Computed properties of TlInCdGeTe4 (I222)

TlInCdGeTe4 was built from Tl2CdGeSe4 (I-42m; itself a constructed crystal) by replacing 50% of the Tl by In in an ordered pattern, then replacing Se by Te.

Our DFT code relaxed the cell in r2SCAN, with our DFT code's soft PAW datasets, plane waves to 500 eV, Gaussian smearing of 0.1 eV. That geometry also served for the hybrid HSE06 (our DFT code) and the hybrid B3LYP+SOC (our DFT code). A copy was also relaxed with PBEsol (our DFT code).

Computing times, on virtual CPUs of a shared AMD EPYC server
Method | k-points | One run
r2SCAN (our DFT code) | 7×7×7 | 3.7 min on 1 CPU
r2SCAN (VASP) | 7×7×7 | not given
PBEsol (our DFT code) | 7×7×7 | 2.2 min on 1 CPU
MS2 (GPAW) | 7×7×7 | not given
TASK (GPAW) | 7×7×7 | not given
HSE06 (our DFT code) | 4×4×4 | 1.7 min on 2 CPUs
B3LYP+SOC (our DFT code) | 4×4×4 | 3.8 min on 12 CPUs
One run is the wall time to compute the 8-atom cell from scratch, at fixed geometry with those k-points, plus any analysis of its bands, orbitals and charges, which differs between methods.

B3LYP is a global hybrid with parameters that were fitted to molecules.

data_TlInCdGeTe4
_symmetry_space_group_name_H-M 'I222'
_symmetry_Int_Tables_number 23
_cell_length_a 7.129
_cell_length_b 8.462
_cell_length_c 8.605
_cell_angle_alpha 90
_cell_angle_beta 90
_cell_angle_gamma 90
loop_
_atom_site_label
_atom_site_fract_x
_atom_site_fract_y
_atom_site_fract_z
Ge1 0.5 0 0
Te1 0.2763 0.1733 0.1716
Cd1 0 0 0
In1 0 0 0.5
Tl1 0 0.5 0

Cd has 4 Te at 2.87 Å; Ge has 4 Te at 2.62 Å.

At 0 K, PBEsol finds a vibration that is very soft or unstable.

Property | Method and value
Band gap (eV) | r2SCAN gives 0.34, HSE06 gives 0.52, PBEsol gives 0.00, B3LYP+SOC gives 0.89
Formation energy (eV/atom) | r2SCAN gives −0.293, PBEsol gives −0.193
Volume per atom (Å³) | r2SCAN gives 32.45, PBEsol gives 29.62
Harmonic-mean hole mass (m_e) | r2SCAN gives 0.48
Highest TO phonon at Γ (cm⁻¹) | PBEsol gives 205

In r2SCAN the gap is nearly direct.